Relaxed structures: Fm-3m Pt(100) on Fm-3m HfN(100)

13 cells of Pt(100) on 10 of HfN(100), with [05-1] along [01-2]; the film is strained by +0.6% and +0.6% in the plane and −0.9% along its normal. The learned potential PET-MAD placed the film on the substrate, for up to three pairs of terminations. DFT then relaxed up to 6 Å on each side of the interface, with the rest of the substrate held and the rest of the film rigid, and the same atoms of each slab alone.

The interface (Hf60N60Pt78), relaxed in r2SCAN+rVV10:
198
Lattice="3.192 9.5759 0 -9.5759 3.192 0 0 0 38.4" pbc="T T F"
N -9.569 3.192 7.316
N -6.377 3.192 7.316
N -3.185 3.192 7.316
N 0.007 3.192 7.316
N -6.377 6.384 7.316
N -3.185 6.384 7.316
N 0.007 6.384 7.316
N -6.377 9.576 7.316
N -3.185 9.576 7.316
N 0.007 9.576 7.316
Hf -4.783 1.596 7.518
Hf -1.591 1.596 7.518
Hf -7.975 4.788 7.518
Hf -4.783 4.788 7.518
Hf -1.591 4.788 7.518
Hf -7.975 7.98 7.518
Hf -4.783 7.98 7.518
Hf -1.591 7.98 7.518
Hf 1.601 7.98 7.518
Hf -4.783 11.172 7.518
N -4.784 1.595 9.656
N -1.592 1.595 9.656
Hf -9.574 3.191 9.677
Hf -6.382 3.191 9.677
Hf -3.19 3.191 9.677
Hf 0.002 3.191 9.677
N -7.976 4.787 9.656
N -4.784 4.787 9.656
N -1.592 4.787 9.656
Hf -6.382 6.383 9.677
Hf -3.19 6.383 9.677
Hf 0.002 6.383 9.677
N -7.976 7.979 9.656
N -4.784 7.979 9.656
N -1.592 7.979 9.656
N 1.6 7.979 9.656
Hf -6.382 9.575 9.677
Hf -3.19 9.575 9.677
Hf 0.002 9.575 9.677
N -4.784 11.171 9.656
N 0 0 11.929
Hf -4.788 1.596 11.929
Hf -1.596 1.596 11.929
N -6.384 3.192 11.929
N -3.192 3.192 11.929
N 0 3.192 11.929
Hf -7.98 4.788 11.929
Hf -4.788 4.788 11.929
Hf -1.596 4.788 11.929
Hf 1.596 4.788 11.929
N -6.384 6.384 11.929
N -3.192 6.384 11.929
N 0 6.384 11.929
Hf -4.788 7.98 11.929
Hf -1.596 7.98 11.929
Hf 1.596 7.98 11.929
N -6.384 9.576 11.929
N -3.192 9.576 11.929
N 0 9.576 11.929
Hf -4.788 11.172 11.929
N -1.594 1.59 14.178
Hf -9.574 3.192 14.165
Hf -6.385 3.188 14.165
Hf -3.192 3.19 14.182
Hf 0 3.193 14.182
N -7.979 4.782 14.188
N -4.795 4.784 14.178
N -1.597 4.787 14.182
Hf -6.385 6.383 14.173
Hf -3.194 6.382 14.183
Hf -0.003 6.385 14.182
N -7.976 7.983 14.178
N -4.792 7.985 14.187
N -1.6 7.985 14.178
N 1.601 7.982 14.187
Hf -6.385 9.578 14.166
Hf -3.196 9.575 14.166
Hf -0.001 9.576 14.173
N -4.789 11.172 14.203
N -1.603 11.169 14.187
Hf -1.598 4.786 16.436
Hf -1.585 1.587 16.467
N -9.563 3.188 16.461
N -6.389 3.176 16.461
N -3.193 3.178 16.497
N 0.011 3.192 16.497
Hf -7.972 4.772 16.501
Hf -4.798 4.774 16.466
N -6.386 6.382 16.49
N -3.207 6.381 16.496
N -0.003 6.396 16.495
Hf -7.973 7.991 16.466
Hf -4.8 7.992 16.498
Hf -1.61 7.987 16.465
Hf 1.608 7.989 16.499
N -6.383 9.59 16.462
N -3.209 9.578 16.462
N -0.002 9.575 16.49
Hf -1.612 11.161 16.499
Hf -4.79 11.171 16.582
N -1.556 1.636 18.574
N -4.748 4.744 18.574
N -7.941 4.809 18.595
N -1.595 4.789 18.635
N 1.554 4.829 18.574
N -1.641 7.938 18.573
N -4.831 7.954 18.593
N 1.568 8.019 18.594
N -1.576 11.129 18.593
N -4.792 11.168 18.651
Hf -3.167 3.161 18.975
Hf 0.03 3.217 18.978
Hf -3.224 6.356 18.971
Hf -0.028 6.415 18.975
Hf -0.004 9.575 19.05
Hf -6.385 6.38 19.051
Hf 0.02 0.073 19.275
Hf -6.311 3.165 19.274
Hf -3.221 9.499 19.267
Hf -6.46 9.598 19.267
Pt -1.61 4.764 20.944
Pt -2.089 0.781 21.342
Pt -5.599 5.255 21.34
Pt -7.195 7.477 21.339
Pt -1.119 8.762 21.335
Pt 0.115 2.457 21.404
Pt -3.92 3.047 21.402
Pt 0.706 6.493 21.405
Pt -3.33 7.083 21.403
Pt -7.788 3.507 21.469
Pt -5 9.228 21.465
Pt -2.871 10.954 21.468
Pt -6.725 11.357 21.466
Pt -1.864 2.846 23.281
Pt 0.317 4.514 23.282
Pt -3.532 5.028 23.28
Pt -1.35 6.696 23.28
Pt -0.167 0.595 23.439
Pt -5.781 3.331 23.438
Pt -7.504 5.521 23.386
Pt -5.287 7.213 23.384
Pt 0.835 8.449 23.386
Pt -3.045 8.944 23.436
Pt -7.008 9.401 23.437
Pt -0.857 10.666 23.385
Pt -4.799 11.153 23.485
Pt -2.112 0.866 25.328
Pt 0.09 2.588 25.303
Pt -3.789 3.073 25.303
Pt -1.607 4.771 25.294
Pt -5.511 5.276 25.328
Pt 0.575 6.467 25.303
Pt -3.304 6.953 25.302
Pt -7.278 7.457 25.328
Pt -1.102 8.675 25.328
Pt -7.753 3.565 25.356
Pt -5.036 9.167 25.356
Pt -2.812 10.916 25.356
Pt -6.785 11.391 25.356
Pt -0.133 0.596 27.249
Pt -1.852 2.806 27.249
Pt -5.78 3.297 27.249
Pt 0.358 4.525 27.249
Pt -3.571 5.016 27.249
Pt -7.499 5.507 27.249
Pt -1.361 6.734 27.249
Pt -5.289 7.225 27.249
Pt 0.849 8.453 27.249
Pt -3.079 8.944 27.249
Pt -7.008 9.435 27.249
Pt -0.87 10.663 27.249
Pt -4.798 11.154 27.249
Pt -2.096 0.841 29.191
Pt 0.113 2.559 29.191
Pt -3.815 3.05 29.191
Pt -7.744 3.542 29.191
Pt -1.605 4.769 29.191
Pt -5.534 5.26 29.191
Pt 0.604 6.488 29.191
Pt -3.324 6.979 29.191
Pt -7.253 7.47 29.191
Pt -1.114 8.698 29.191
Pt -5.043 9.189 29.191
Pt -2.833 10.908 29.191
Pt -6.762 11.399 29.191
Pt -0.133 0.596 31.084
Pt -1.852 2.805 31.084
Pt -5.78 3.297 31.084
Pt 0.358 4.524 31.084
Pt -3.571 5.015 31.084
Pt -7.499 5.506 31.084
Pt -1.361 6.734 31.084
Pt -5.289 7.225 31.084
Pt 0.849 8.453 31.084
Pt -3.08 8.944 31.084
Pt -7.008 9.435 31.084
Pt -0.87 10.663 31.084
Pt -4.798 11.154 31.084

The strained slab of Fm-3m Pt(100) alone (Pt78), relaxed in r2SCAN+rVV10:
78
Lattice="3.192 9.5759 0 -9.5759 3.192 0 0 0 23.04" pbc="T T F"
Pt -2.098 0.837 6.738
Pt 0.112 2.555 6.738
Pt -3.817 3.047 6.738
Pt -7.745 3.538 6.738
Pt -1.607 4.766 6.738
Pt -5.536 5.257 6.738
Pt 0.603 6.484 6.738
Pt -3.326 6.975 6.738
Pt -7.254 7.466 6.738
Pt -1.116 8.694 6.738
Pt -5.045 9.185 6.738
Pt -2.835 10.904 6.738
Pt -6.764 11.395 6.738
Pt -0.134 0.591 8.628
Pt -1.853 2.801 8.628
Pt -5.781 3.292 8.628
Pt 0.357 4.519 8.628
Pt -3.572 5.011 8.628
Pt -7.5 5.502 8.628
Pt -1.362 6.729 8.628
Pt -5.29 7.221 8.628
Pt 0.848 8.448 8.628
Pt -3.08 8.939 8.627
Pt -7.009 9.43 8.628
Pt -0.871 10.658 8.627
Pt -4.799 11.149 8.628
Pt -2.099 0.836 10.555
Pt 0.111 2.555 10.555
Pt -3.818 3.046 10.555
Pt -7.746 3.537 10.555
Pt -1.608 4.765 10.555
Pt -5.536 5.256 10.555
Pt 0.602 6.484 10.555
Pt -3.326 6.975 10.555
Pt -7.255 7.466 10.555
Pt -1.117 8.694 10.555
Pt -5.045 9.185 10.555
Pt -2.836 10.903 10.555
Pt -6.764 11.394 10.555
Pt -0.135 0.591 12.489
Pt -1.853 2.801 12.489
Pt -5.782 3.292 12.489
Pt 0.356 4.519 12.489
Pt -3.572 5.01 12.489
Pt -7.501 5.502 12.489
Pt -1.362 6.729 12.489
Pt -5.291 7.22 12.489
Pt 0.847 8.448 12.489
Pt -3.081 8.939 12.489
Pt -7.01 9.43 12.489
Pt -0.871 10.658 12.489
Pt -4.8 11.149 12.489
Pt -2.098 0.835 14.431
Pt 0.112 2.554 14.431
Pt -3.817 3.045 14.431
Pt -7.746 3.536 14.431
Pt -1.607 4.764 14.431
Pt -5.536 5.255 14.431
Pt 0.603 6.483 14.431
Pt -3.326 6.974 14.431
Pt -7.255 7.465 14.431
Pt -1.116 8.693 14.431
Pt -5.045 9.184 14.431
Pt -2.835 10.902 14.431
Pt -6.763 11.393 14.431
Pt -0.135 0.59 16.325
Pt -1.853 2.8 16.325
Pt -5.782 3.291 16.325
Pt 0.356 4.519 16.325
Pt -3.572 5.01 16.325
Pt -7.501 5.501 16.325
Pt -1.362 6.729 16.325
Pt -5.291 7.22 16.325
Pt 0.847 8.447 16.325
Pt -3.081 8.938 16.325
Pt -7.01 9.43 16.325
Pt -0.871 10.657 16.325
Pt -4.8 11.148 16.325
